Relaxed structures from a DFT study of C6H6 adsorbed on Si-terminated tetragonal MoSi2(112) precovered with 16.9 Si per nm²

They can include metastable forms and reference structures, such as a clean host or a free molecule. Learned potentials proposed many of the starting structures, and made any amorphous part.

A slab (C6H6Mo24Si81), relaxed in rev-vdW-DF2 with the first 48 atoms held:
117
Lattice="12.8556 0 0 -3.222 9.6417 0 0 0 27.5" pbc="T T F"
Si 3.178 3.18 6
Si 9.606 3.18 6
Si -0.039 6.394 6
Si 6.389 6.394 6
Si 3.172 9.608 6
Si 9.6 9.608 6
Si 5.609 2.397 6.673
Si 12.036 2.397 6.673
Si 2.392 5.611 6.673
Si 8.82 5.611 6.673
Si -0.825 8.825 6.673
Si 5.603 8.825 6.673
Mo 1.581 1.583 7.321
Mo 8.009 1.583 7.321
Mo 4.793 4.797 7.321
Mo 11.22 4.797 7.321
Mo 1.576 8.011 7.321
Mo 8.004 8.011 7.321
Si 3.982 0.769 7.968
Si 10.41 0.769 7.968
Si 0.765 3.983 7.968
Si 7.193 3.983 7.968
Si 3.977 7.197 7.968
Si 10.404 7.197 7.968
Si 3.196 3.199 8.641
Si 9.624 3.199 8.641
Si -0.02 6.413 8.641
Si 6.407 6.413 8.641
Si 3.191 9.627 8.641
Si 9.619 9.627 8.641
Mo 5.597 2.385 9.289
Mo 12.024 2.385 9.289
Mo 2.38 5.599 9.289
Mo 8.808 5.599 9.289
Mo -0.836 8.813 9.289
Mo 5.591 8.813 9.289
Si 1.57 1.571 9.937
Si 7.997 1.571 9.937
Si 4.781 4.785 9.937
Si 11.209 4.785 9.937
Si 1.564 7.999 9.937
Si 7.992 7.999 9.937
Si 4 0.787 10.609
Si 10.428 0.787 10.609
Si 0.784 4.001 10.609
Si 7.212 4.001 10.609
Si 3.995 7.215 10.609
Si 10.423 7.215 10.609
Mo 3.187 3.188 11.309
Mo 9.6 3.178 11.289
Mo -0.004 6.383 11.31
Mo 6.412 6.42 11.322
Mo 3.162 9.621 11.276
Mo 9.624 9.637 11.279
Si 5.577 2.407 11.878
Si 12.011 2.413 11.892
Si 2.381 5.606 11.896
Si -0.803 8.784 11.9
Si 5.59 8.821 11.916
Si 8.843 5.576 11.985
Si 1.609 1.597 12.509
Si 1.634 7.976 12.535
Si 8.013 8.082 12.466
Si 7.991 1.588 12.602
Si 4.791 4.825 12.636
Si 11.159 4.787 12.724
Mo 10.393 0.841 13.225
Mo 7.117 3.965 13.229
Mo -2.345 7.26 13.199
Mo 4.014 7.254 13.21
Mo 4.059 0.724 13.306
Mo 0.804 3.935 13.3
Si 6.794 6.388 13.821
Si 3.182 9.519 13.777
Si 9.463 9.551 13.81
Si 3.212 3.147 13.868
Si 9.445 3.182 13.865
Si 0.05 6.421 13.876
Si 2.793 5.386 14.469
Si -1.173 9.278 14.495
Si 6.011 2.085 14.563
Si 11.616 2.949 14.572
Si 5.443 9.357 14.662
Si 8.749 7.345 15.017
Si 1.15 2.06 15.162
Si 1.077 8.392 15.159
Si 6.036 4.625 15.463
Si 11.088 0.051 15.608
Si 5.396 6.921 15.638
Si -1.676 6.472 15.664
Si 3.454 1.627 15.834
Si 0.384 4.867 15.836
Si 8.216 3.877 15.909
Si 3.164 7.591 16.003
Si 4.141 3.794 16.681
Si -0.87 8.506 16.689
Si 6.968 2.045 16.759
Si 11.642 3.461 16.927
Si 2.42 5.495 16.913
Si 4.511 9.469 16.878
Si -0.291 1.271 16.968
Si 9.841 5.119 17.087
Si 6.615 8.324 17.093
Si 8.895 7.36 17.448
C 6.009 2.422 18.426
C 4.975 3.568 18.433
Si -2.52 9.148 18.353
H 5.496 1.462 18.605
H 4.903 5.772 18.74
C 5.535 4.886 18.869
H 4.113 3.307 19.085
C 7.146 2.6 19.384
C 6.742 5.002 19.465
H 7.705 1.71 19.686
C 7.527 3.827 19.805
H 7.1 5.985 19.78
H 8.397 3.943 20.453

A slab (C6H6Mo24Si81), relaxed in rev-vdW-DF2 with the first 48 atoms held:
117
Lattice="12.8556 0 0 -3.222 9.6417 0 0 0 27.5" pbc="T T F"
Si 3.178 3.18 6
Si 9.606 3.18 6
Si -0.039 6.394 6
Si 6.389 6.394 6
Si 3.172 9.608 6
Si 9.6 9.608 6
Si 5.609 2.397 6.673
Si 12.036 2.397 6.673
Si 2.392 5.611 6.673
Si 8.82 5.611 6.673
Si -0.825 8.825 6.673
Si 5.603 8.825 6.673
Mo 1.581 1.583 7.321
Mo 8.009 1.583 7.321
Mo 4.793 4.797 7.321
Mo 11.22 4.797 7.321
Mo 1.576 8.011 7.321
Mo 8.004 8.011 7.321
Si 3.982 0.769 7.968
Si 10.41 0.769 7.968
Si 0.765 3.983 7.968
Si 7.193 3.983 7.968
Si 3.977 7.197 7.968
Si 10.404 7.197 7.968
Si 3.196 3.199 8.641
Si 9.624 3.199 8.641
Si -0.02 6.413 8.641
Si 6.407 6.413 8.641
Si 3.191 9.627 8.641
Si 9.619 9.627 8.641
Mo 5.597 2.385 9.289
Mo 12.024 2.385 9.289
Mo 2.38 5.599 9.289
Mo 8.808 5.599 9.289
Mo -0.836 8.813 9.289
Mo 5.591 8.813 9.289
Si 1.57 1.571 9.937
Si 7.997 1.571 9.937
Si 4.781 4.785 9.937
Si 11.209 4.785 9.937
Si 1.564 7.999 9.937
Si 7.992 7.999 9.937
Si 4 0.787 10.609
Si 10.428 0.787 10.609
Si 0.784 4.001 10.609
Si 7.212 4.001 10.609
Si 3.995 7.215 10.609
Si 10.423 7.215 10.609
Mo 3.187 3.189 11.309
Mo 9.6 3.178 11.289
Mo -0.004 6.383 11.31
Mo 6.413 6.42 11.327
Mo 3.163 9.621 11.276
Mo 9.624 9.638 11.276
Si 5.576 2.405 11.883
Si 12.012 2.414 11.892
Si 2.379 5.608 11.896
Si -0.802 8.784 11.9
Si 5.59 8.82 11.914
Si 8.845 5.574 11.987
Si 1.609 1.598 12.508
Si 1.632 7.977 12.537
Si 8.014 8.084 12.464
Si 7.991 1.587 12.603
Si 4.792 4.828 12.637
Si 11.16 4.788 12.724
Mo 10.397 0.841 13.223
Mo 7.12 3.958 13.231
Mo -2.343 7.261 13.198
Mo 4.009 7.261 13.21
Mo 4.056 0.725 13.296
Mo 0.802 3.936 13.301
Si 6.824 6.384 13.828
Si 3.178 9.526 13.776
Si 9.461 9.549 13.808
Si 3.21 3.148 13.864
Si 9.445 3.179 13.868
Si 0.052 6.425 13.875
Si 2.795 5.389 14.468
Si -1.176 9.29 14.494
Si 6.011 2.079 14.591
Si 11.616 2.949 14.575
Si 5.449 9.347 14.643
Si 8.76 7.353 15.026
Si 1.161 2.061 15.166
Si 1.066 8.403 15.165
Si 6.025 4.623 15.444
Si 11.09 0.052 15.611
Si 5.4 6.918 15.624
Si -1.675 6.471 15.661
Si 3.474 1.65 15.847
Si 0.386 4.873 15.837
Si 8.195 3.866 15.923
Si 3.166 7.599 15.978
Si 4.147 3.828 16.7
Si -0.882 8.509 16.687
Si 6.956 2.029 16.797
Si 11.648 3.462 16.93
Si 2.421 5.512 16.913
Si 4.524 9.465 16.85
Si -0.286 1.272 16.969
Si 9.838 5.113 17.078
Si 6.615 8.315 17.093
Si 8.901 7.36 17.458
C 5.952 2.377 18.435
C 5.08 3.648 18.425
Si -2.518 9.153 18.362
H 5.719 4.548 18.457
H 5.532 0.17 18.559
C 5.153 1.161 18.83
H 6.775 2.502 19.177
C 4.058 3.688 19.509
C 4.032 1.261 19.575
H 3.687 4.665 19.825
H 3.496 0.357 19.873
C 3.537 2.55 20.019
H 2.74 2.588 20.765

A slab (C6H6Mo24Si81), relaxed in rev-vdW-DF2 with the first 48 atoms held:
117
Lattice="12.8556 0 0 -3.222 9.6417 0 0 0 27.5" pbc="T T F"
Si 3.178 3.18 6
Si 9.606 3.18 6
Si -0.039 6.394 6
Si 6.389 6.394 6
Si 3.172 9.608 6
Si 9.6 9.608 6
Si 5.609 2.397 6.673
Si 12.036 2.397 6.673
Si 2.392 5.611 6.673
Si 8.82 5.611 6.673
Si -0.825 8.825 6.673
Si 5.603 8.825 6.673
Mo 1.581 1.583 7.321
Mo 8.009 1.583 7.321
Mo 4.793 4.797 7.321
Mo 11.22 4.797 7.321
Mo 1.576 8.011 7.321
Mo 8.004 8.011 7.321
Si 3.982 0.769 7.968
Si 10.41 0.769 7.968
Si 0.765 3.983 7.968
Si 7.193 3.983 7.968
Si 3.977 7.197 7.968
Si 10.404 7.197 7.968
Si 3.196 3.199 8.641
Si 9.624 3.199 8.641
Si -0.02 6.413 8.641
Si 6.407 6.413 8.641
Si 3.191 9.627 8.641
Si 9.619 9.627 8.641
Mo 5.597 2.385 9.289
Mo 12.024 2.385 9.289
Mo 2.38 5.599 9.289
Mo 8.808 5.599 9.289
Mo -0.836 8.813 9.289
Mo 5.591 8.813 9.289
Si 1.57 1.571 9.937
Si 7.997 1.571 9.937
Si 4.781 4.785 9.937
Si 11.209 4.785 9.937
Si 1.564 7.999 9.937
Si 7.992 7.999 9.937
Si 4 0.787 10.609
Si 10.428 0.787 10.609
Si 0.784 4.001 10.609
Si 7.212 4.001 10.609
Si 3.995 7.215 10.609
Si 10.423 7.215 10.609
Mo 3.176 3.192 11.288
Mo 9.6 3.186 11.29
Mo -0.022 6.382 11.29
Mo 6.419 6.425 11.316
Mo 3.169 9.628 11.264
Mo 9.632 9.635 11.315
Si 5.577 2.421 11.884
Si 12.017 2.406 11.903
Si 2.372 5.591 11.912
Si -0.823 8.793 11.916
Si 5.596 8.812 11.939
Si 8.827 5.589 12.005
Si 1.623 7.979 12.391
Si 1.629 1.592 12.517
Si 8.02 8.1 12.503
Si 8.006 1.605 12.579
Si 4.771 4.832 12.615
Si 11.143 4.78 12.728
Mo 10.402 0.838 13.231
Mo 7.093 3.982 13.235
Mo 3.947 7.251 13.176
Mo 4.063 0.709 13.251
Mo 0.795 3.947 13.312
Mo -2.339 7.265 13.269
Si 3.232 9.631 13.741
Si 3.196 3.144 13.846
Si 0.031 6.367 13.848
Si 6.719 6.408 13.82
Si 9.413 3.16 13.89
Si 9.602 9.617 13.894
Si 11.603 2.965 14.562
Si 2.869 5.348 14.564
Si -0.839 9.071 14.634
Si 5.935 2.154 14.655
Si 5.374 9.409 14.699
Si 1.524 8.107 14.78
Si 8.676 7.379 15.028
Si 1.094 1.975 15.137
Si 5.953 4.646 15.496
Si 11.031 0.012 15.596
Si 5.157 6.935 15.573
Si 3.435 1.605 15.694
Si -1.742 6.314 15.662
Si 8.112 3.733 15.891
Si 0.388 4.886 15.888
Si 3.063 7.547 16.519
Si -1.033 8.252 16.833
Si 6.753 2.067 16.925
Si 11.581 3.504 16.923
Si -0.434 1.32 16.958
Si 4.593 3.293 16.982
Si 2.514 5.243 16.954
Si 6.426 8.318 17.021
Si 4.366 9.519 16.966
Si 9.697 5.016 17.057
Si 8.537 7.127 17.443
Si -2.906 8.988 18.026
H 1.203 7.919 18.087
C 0.189 8.216 18.389
H 4.193 0.624 18.83
C 0.133 9.583 18.987
H -0.067 6.183 19.291
C -0.472 7.197 19.264
C 2.258 0.301 19.684
C -2.083 8.959 19.82
C -1.57 7.558 19.956
H 2.15 1.297 20.118
H -2.114 6.851 20.586
H -2.819 9.233 20.587

A slab (C6H6Mo24Si81), relaxed in rev-vdW-DF2 with the first 48 atoms held:
117
Lattice="12.8556 0 0 -3.222 9.6417 0 0 0 27.5" pbc="T T F"
Si 3.178 3.18 6
Si 9.606 3.18 6
Si -0.039 6.394 6
Si 6.389 6.394 6
Si 3.172 9.608 6
Si 9.6 9.608 6
Si 5.609 2.397 6.673
Si 12.036 2.397 6.673
Si 2.392 5.611 6.673
Si 8.82 5.611 6.673
Si -0.825 8.825 6.673
Si 5.603 8.825 6.673
Mo 1.581 1.583 7.321
Mo 8.009 1.583 7.321
Mo 4.793 4.797 7.321
Mo 11.22 4.797 7.321
Mo 1.576 8.011 7.321
Mo 8.004 8.011 7.321
Si 3.982 0.769 7.968
Si 10.41 0.769 7.968
Si 0.765 3.983 7.968
Si 7.193 3.983 7.968
Si 3.977 7.197 7.968
Si 10.404 7.197 7.968
Si 3.196 3.199 8.641
Si 9.624 3.199 8.641
Si -0.02 6.413 8.641
Si 6.407 6.413 8.641
Si 3.191 9.627 8.641
Si 9.619 9.627 8.641
Mo 5.597 2.385 9.289
Mo 12.024 2.385 9.289
Mo 2.38 5.599 9.289
Mo 8.808 5.599 9.289
Mo -0.836 8.813 9.289
Mo 5.591 8.813 9.289
Si 1.57 1.571 9.937
Si 7.997 1.571 9.937
Si 4.781 4.785 9.937
Si 11.209 4.785 9.937
Si 1.564 7.999 9.937
Si 7.992 7.999 9.937
Si 4 0.787 10.609
Si 10.428 0.787 10.609
Si 0.784 4.001 10.609
Si 7.212 4.001 10.609
Si 3.995 7.215 10.609
Si 10.423 7.215 10.609
Mo 3.179 3.189 11.272
Mo 9.594 3.19 11.303
Mo -0.02 6.382 11.301
Mo 6.417 6.412 11.312
Mo 3.159 9.627 11.27
Mo 9.631 9.629 11.325
Si 5.58 2.417 11.873
Si 12.007 2.406 11.911
Si 2.369 5.599 11.887
Si -0.829 8.797 11.93
Si 5.602 8.811 11.918
Si 8.835 5.589 12
Si 1.622 7.974 12.395
Si 1.617 1.592 12.531
Si 8.016 8.093 12.516
Si 8.005 1.602 12.584
Si 4.785 4.832 12.592
Si 11.135 4.774 12.761
Mo 10.379 0.826 13.233
Mo 3.97 7.245 13.174
Mo 4.045 0.769 13.293
Mo 7.099 3.967 13.258
Mo -2.31 7.264 13.318
Mo 0.788 3.935 13.352
Si 3.226 9.602 13.732
Si 3.212 3.183 13.752
Si 6.744 6.391 13.8
Si 9.413 3.161 13.903
Si 0.023 6.348 13.865
Si 9.589 9.599 13.902
Si 2.781 5.385 14.499
Si 5.982 2.108 14.577
Si 11.592 2.892 14.6
Si -0.888 9.063 14.692
Si 5.406 9.345 14.694
Si 1.516 8.075 14.766
Si 8.7 7.337 15.031
Si 1.081 1.862 15.208
Si 5.95 4.644 15.516
Si 5.194 6.914 15.546
Si 7.826 9.617 15.592
Si 3.491 1.659 15.696
Si -1.624 6.462 15.835
Si 0.29 4.799 15.889
Si 8.095 3.825 15.974
Si 3.133 7.584 16.465
Si 4.011 3.78 16.682
H 1.797 9.609 16.665
Si 6.842 1.955 16.79
Si 2.329 5.408 16.927
Si 11.58 3.378 16.982
Si 6.516 8.213 16.999
Si -1.171 8.64 17.029
Si 4.543 9.475 16.976
Si 12.422 1.174 17.051
Si 9.778 5.015 17.107
C 4.401 0.725 17.169
Si 8.61 7.113 17.428
C 5.307 1.721 17.948
C 3.4 0.039 18.081
C 4.435 2.896 18.363
Si 9.804 8.914 18.392
H 0.677 8.937 18.739
C 2.741 1.101 18.916
H 5.684 1.203 18.854
C 3.173 2.383 18.993
H 4.954 3.6 19.035
H 1.867 0.817 19.514
H 2.596 3.091 19.596

A slab (C6H6Mo24Si81), relaxed in rev-vdW-DF2 with the first 48 atoms held:
117
Lattice="12.8556 0 0 -3.222 9.6417 0 0 0 27.5" pbc="T T F"
Si 3.178 3.18 6
Si 9.606 3.18 6
Si -0.039 6.394 6
Si 6.389 6.394 6
Si 3.172 9.608 6
Si 9.6 9.608 6
Si 5.609 2.397 6.673
Si 12.036 2.397 6.673
Si 2.392 5.611 6.673
Si 8.82 5.611 6.673
Si -0.825 8.825 6.673
Si 5.603 8.825 6.673
Mo 1.581 1.583 7.321
Mo 8.009 1.583 7.321
Mo 4.793 4.797 7.321
Mo 11.22 4.797 7.321
Mo 1.576 8.011 7.321
Mo 8.004 8.011 7.321
Si 3.982 0.769 7.968
Si 10.41 0.769 7.968
Si 0.765 3.983 7.968
Si 7.193 3.983 7.968
Si 3.977 7.197 7.968
Si 10.404 7.197 7.968
Si 3.196 3.199 8.641
Si 9.624 3.199 8.641
Si -0.02 6.413 8.641
Si 6.407 6.413 8.641
Si 3.191 9.627 8.641
Si 9.619 9.627 8.641
Mo 5.597 2.385 9.289
Mo 12.024 2.385 9.289
Mo 2.38 5.599 9.289
Mo 8.808 5.599 9.289
Mo -0.836 8.813 9.289
Mo 5.591 8.813 9.289
Si 1.57 1.571 9.937
Si 7.997 1.571 9.937
Si 4.781 4.785 9.937
Si 11.209 4.785 9.937
Si 1.564 7.999 9.937
Si 7.992 7.999 9.937
Si 4 0.787 10.609
Si 10.428 0.787 10.609
Si 0.784 4.001 10.609
Si 7.212 4.001 10.609
Si 3.995 7.215 10.609
Si 10.423 7.215 10.609
Mo 3.182 3.186 11.287
Mo 9.599 3.18 11.291
Mo -0.016 6.392 11.294
Mo 6.413 6.423 11.287
Mo 3.167 9.629 11.269
Mo 9.619 9.633 11.297
Si 5.575 2.414 11.89
Si 12.027 2.412 11.903
Si 2.375 5.604 11.919
Si -0.821 8.79 11.931
Si 5.598 8.826 11.925
Si 8.824 5.587 11.997
Si 1.631 7.983 12.461
Si 8.014 8.087 12.488
Si 1.599 1.599 12.568
Si 7.998 1.608 12.604
Si 4.775 4.827 12.599
Si 11.153 4.779 12.727
Mo 10.413 0.85 13.235
Mo 7.097 3.991 13.229
Mo -2.37 7.237 13.21
Mo 3.995 7.252 13.163
Mo 4.053 0.735 13.292
Mo 0.806 3.967 13.269
Si 3.198 3.167 13.847
Si 6.644 6.421 13.78
Si 3.201 9.587 13.763
Si 9.455 3.203 13.875
Si 0.023 6.378 13.869
Si 9.55 9.576 13.862
Si 5.937 2.176 14.643
Si 11.652 2.919 14.556
Si 2.907 5.397 14.566
Si -1.098 9.306 14.595
Si 5.372 9.446 14.67
Si 1.285 8.26 14.9
Si 8.675 7.308 14.958
Si 1.222 2.617 15.475
Si 5.969 4.668 15.503
Si 11.08 0.096 15.607
Si -1.74 6.478 15.64
Si 5.156 6.962 15.589
Si 3.431 1.633 15.753
Si 8.16 3.826 15.858
Si 0.482 4.941 15.977
Si 3.022 7.658 16.446
Si -0.627 8.333 16.736
Si -0.398 1.492 16.92
Si 6.859 2.115 16.875
Si 11.568 3.661 16.926
Si 4.709 3.262 17.024
Si 9.72 5.13 17.024
Si 2.58 5.339 16.985
Si 6.469 8.368 16.988
Si 4.405 9.555 16.951
Si 8.618 7.236 17.396
Si -2.678 9.056 17.478
H 4.757 0.748 19.277
C 3.871 0.219 19.636
H 2.63 1.986 19.627
H 1.642 7.942 19.717
C 2.678 0.913 19.83
C 0.708 8.485 19.884
C 1.537 0.229 20.266
C -0.423 7.803 20.336
H 0.606 0.773 20.433
H -0.375 6.729 20.525
C -1.621 8.494 20.525
H -2.509 7.965 20.876

A slab (Mo24Si81), relaxed in rev-vdW-DF2 with the first 48 atoms held:
105
Lattice="12.8556 0 0 -3.222 9.6417 0 0 0 27.5" pbc="T T F"
Si 3.178 3.18 6
Si 9.606 3.18 6
Si -0.039 6.394 6
Si 6.389 6.394 6
Si 3.172 9.608 6
Si 9.6 9.608 6
Si 5.609 2.397 6.673
Si 12.036 2.397 6.673
Si 2.392 5.611 6.673
Si 8.82 5.611 6.673
Si -0.825 8.825 6.673
Si 5.603 8.825 6.673
Mo 1.581 1.583 7.321
Mo 8.009 1.583 7.321
Mo 4.793 4.797 7.321
Mo 11.22 4.797 7.321
Mo 1.576 8.011 7.321
Mo 8.004 8.011 7.321
Si 3.982 0.769 7.968
Si 10.41 0.769 7.968
Si 0.765 3.983 7.968
Si 7.193 3.983 7.968
Si 3.977 7.197 7.968
Si 10.404 7.197 7.968
Si 3.196 3.199 8.641
Si 9.624 3.199 8.641
Si -0.02 6.413 8.641
Si 6.407 6.413 8.641
Si 3.191 9.627 8.641
Si 9.619 9.627 8.641
Mo 5.597 2.385 9.289
Mo 12.024 2.385 9.289
Mo 2.38 5.599 9.289
Mo 8.808 5.599 9.289
Mo -0.836 8.813 9.289
Mo 5.591 8.813 9.289
Si 1.57 1.571 9.937
Si 7.997 1.571 9.937
Si 4.781 4.785 9.937
Si 11.209 4.785 9.937
Si 1.564 7.999 9.937
Si 7.992 7.999 9.937
Si 4 0.787 10.609
Si 10.428 0.787 10.609
Si 0.784 4.001 10.609
Si 7.212 4.001 10.609
Si 3.995 7.215 10.609
Si 10.423 7.215 10.609
Mo 3.181 3.184 11.292
Mo 9.602 3.18 11.289
Mo -0.009 6.383 11.306
Mo 6.418 6.42 11.293
Mo 3.159 9.627 11.272
Mo 9.621 9.638 11.281
Si 5.577 2.411 11.883
Si 12.013 2.413 11.903
Si 2.382 5.599 11.918
Si -0.808 8.782 11.905
Si 5.591 8.822 11.925
Si 8.832 5.582 11.994
Si 1.613 1.6 12.524
Si 1.638 7.968 12.519
Si 8.009 8.08 12.474
Si 7.987 1.595 12.593
Si 4.78 4.82 12.615
Si 11.15 4.789 12.738
Mo 10.388 0.846 13.225
Mo 7.108 3.983 13.217
Mo 4.017 7.236 13.159
Mo -2.358 7.262 13.213
Mo 4.056 0.727 13.301
Mo 0.816 3.94 13.315
Si 6.693 6.415 13.79
Si 3.181 9.532 13.779
Si 9.463 9.565 13.827
Si 3.233 3.152 13.873
Si 9.426 3.172 13.883
Si 0.044 6.394 13.877
Si 2.883 5.382 14.543
Si -1.153 9.294 14.476
Si 5.979 2.135 14.604
Si 11.614 2.964 14.564
Si 5.384 9.424 14.697
Si 8.697 7.345 14.996
Si 1.153 8.325 15.074
Si 1.163 2.135 15.208
Si 6.01 4.658 15.482
Si 11.062 0.056 15.613
Si 5.226 6.953 15.606
Si -1.67 6.495 15.682
Si 3.457 1.553 15.789
Si 8.175 3.813 15.904
Si 0.423 4.902 15.899
Si 3.071 7.602 16.376
Si -0.842 8.572 16.668
Si 6.785 2.102 16.884
Si 4.61 3.348 16.937
Si 11.637 3.495 16.921
Si 2.562 5.314 16.934
Si -0.317 1.299 16.962
Si 9.8 5.108 17.046
Si 6.544 8.32 17.05
Si 4.439 9.529 16.953
Si 8.821 7.325 17.423
Si -2.568 9.12 18.261
